Relaxed point defects in WTa2C3 (P-3m1)

Each is one defect in a periodic cell, named by the atoms that it adds and removes. Nearby atoms may have rearranged, and its site needn't be the most stable one. Unless it was free, the lattice is the bulk crystal's, which may come from another functional.

Cu in place of one Ta atom (C27CuTa17W9), relaxed in r2SCAN:
54
Lattice="4.698 -2.7124 -7.6631 0 5.4248 -7.6631 4.698 2.7124 7.6631" pbc="T T T"
C 4.698 2.657 -11.483
Ta 4.698 0.885 -10.164
Ta 3.126 3.613 -10.235
Ta 6.27 3.613 -10.235
C 4.698 4.521 -8.982
C 4.698 -0.904 -8.898
C 3.141 1.812 -8.91
C 6.255 1.812 -8.91
C 1.574 4.526 -8.91
C 7.822 4.526 -8.91
W 1.59 2.726 -7.699
W 7.806 2.726 -7.699
W 4.698 2.777 -7.688
W 3.188 5.392 -7.688
W 6.208 5.392 -7.688
W 4.698 -2.67 -7.63
W 3.169 -0.021 -7.63
W 6.227 -0.021 -7.63
C 4.698 0.9 -6.433
C 3.134 3.617 -6.416
C 6.262 3.617 -6.416
Ta 3.154 1.784 -5.153
Ta 6.242 1.784 -5.153
Ta 1.556 4.552 -5.153
Ta 7.841 4.552 -5.153
Ta 4.698 4.521 -5.116
Cu 4.698 -0.904 -4.734
C 3.084 0.028 -3.82
C 6.312 0.028 -3.82
C 1.565 2.712 -3.839
C 4.698 2.713 -3.838
C 7.831 2.712 -3.839
C 3.132 5.425 -3.838
C 6.264 5.425 -3.838
Ta 4.698 0.912 -2.572
Ta 1.549 0.914 -2.5
Ta 7.847 0.914 -2.5
Ta 3.12 3.61 -2.542
Ta 6.276 3.61 -2.542
Ta 4.698 6.343 -2.542
C 4.698 4.521 -1.253
C 3.131 1.799 -1.247
C 6.265 1.799 -1.247
W 4.698 2.685 -0.036
C 1.562 0.906 1.23
C 4.698 0.902 1.247
C 7.834 0.906 1.23
C 3.135 3.618 1.23
C 6.261 3.618 1.23
C 4.698 6.326 1.23
Ta 3.1 1.802 2.51
Ta 6.296 1.802 2.51
Ta 4.698 4.521 2.56
C 4.698 2.713 3.824

Cu in place of one W atom (C27CuTa18W8), relaxed in r2SCAN:
54
Lattice="4.698 -2.7124 -7.6631 0 5.4248 -7.6631 4.698 2.7124 7.6631" pbc="T T T"
C 4.698 2.712 -11.559
Ta 4.702 0.939 -10.24
Ta 3.165 3.603 -10.241
Ta 6.237 3.601 -10.227
C 4.697 -0.857 -8.897
C 3.144 1.815 -8.942
C 6.254 1.819 -8.94
C 1.608 4.495 -8.899
C 4.702 4.507 -8.94
C 7.805 4.507 -8.888
W 6.288 0.055 -7.663
W 4.687 2.707 -7.666
W 7.818 2.694 -7.659
W 3.192 5.42 -7.663
W 6.242 5.425 -7.659
C 4.698 0.915 -6.417
C 3.141 3.611 -6.417
C 6.251 3.609 -6.42
Ta 4.692 -0.93 -5.193
Ta 1.541 4.528 -5.193
Ta 7.852 4.534 -5.202
Ta 3.133 1.809 -5.101
Ta 6.272 1.807 -5.102
Ta 4.701 4.528 -5.102
C 3.132 -0.001 -3.83
C 6.267 -0.001 -3.828
C 1.565 2.713 -3.83
C 4.702 2.715 -3.829
C 7.835 2.712 -3.829
C 3.132 5.428 -3.828
C 6.266 5.429 -3.829
Ta 4.7 0.902 -2.556
Ta 3.131 3.62 -2.556
Ta 6.272 3.621 -2.556
Ta 1.549 0.894 -2.474
Ta 7.85 0.889 -2.46
Ta 4.695 6.354 -2.46
C 3.14 1.813 -1.241
C 6.252 1.815 -1.242
C 4.698 4.506 -1.241
Cu 0.151 0.08 -0.02
W 4.691 2.708 0.003
W 7.802 2.745 0.005
W 6.28 5.384 0.005
C 1.614 0.933 1.246
C 7.803 0.919 1.23
C 4.697 6.298 1.23
C 4.701 0.919 1.283
C 3.146 3.612 1.282
C 6.252 3.609 1.282
Ta 3.161 1.826 2.583
Ta 6.238 1.828 2.571
Ta 4.702 4.489 2.571
C 4.699 2.713 3.901

Cu in place of one C atom (C26CuTa18W9), relaxed in r2SCAN:
54
Lattice="4.698 -2.7124 -7.6631 0 5.4248 -7.6631 4.698 2.7124 7.6631" pbc="T T T"
C 4.692 2.709 -11.505
Ta 4.68 0.897 -10.196
Ta 3.117 3.604 -10.196
Ta 6.27 3.62 -10.205
C 4.693 -0.896 -8.855
C 3.155 1.821 -8.915
C 6.268 1.87 -8.949
C 1.57 4.512 -8.855
C 4.754 4.493 -8.949
C 7.783 4.493 -8.946
W 6.266 0.176 -7.779
W 3.286 5.339 -7.779
W 9.25 5.34 -7.777
W 4.722 2.726 -7.616
W 7.82 2.719 -7.618
W 6.264 5.413 -7.618
C 4.693 0.893 -6.425
C 3.12 3.618 -6.425
C 6.271 3.62 -6.404
Ta 3.15 1.818 -5.12
Ta 6.269 1.816 -5.14
Ta 4.707 4.521 -5.14
Ta 7.83 4.521 -5.144
Ta 4.598 -0.841 -5.04
Ta 1.571 4.402 -5.04
C 3.11 0.018 -3.793
C 6.269 0.014 -3.841
C 1.571 2.684 -3.793
C 4.704 2.716 -3.838
C 7.833 2.716 -3.838
C 3.147 5.422 -3.841
C 6.269 5.425 -3.838
Ta 6.269 3.619 -2.557
Ta 1.572 0.907 -2.531
Ta 4.704 0.931 -2.532
Ta 7.833 0.931 -2.532
Ta 3.158 3.608 -2.532
Ta 4.723 6.318 -2.532
C 6.268 1.791 -1.255
C 4.685 4.533 -1.255
C 3.146 1.816 -1.191
W 4.818 2.782 -0.01
W 7.72 2.779 -0.01
W 6.267 5.296 -0.011
Cu 1.571 0.907 1.193
C 4.694 0.923 1.238
C 7.842 0.922 1.238
C 3.146 3.603 1.238
C 4.72 6.33 1.238
C 6.269 3.619 1.33
Ta 6.27 1.796 2.545
Ta 4.69 4.532 2.545
Ta 3.243 1.872 2.621
C 4.73 2.731 3.871
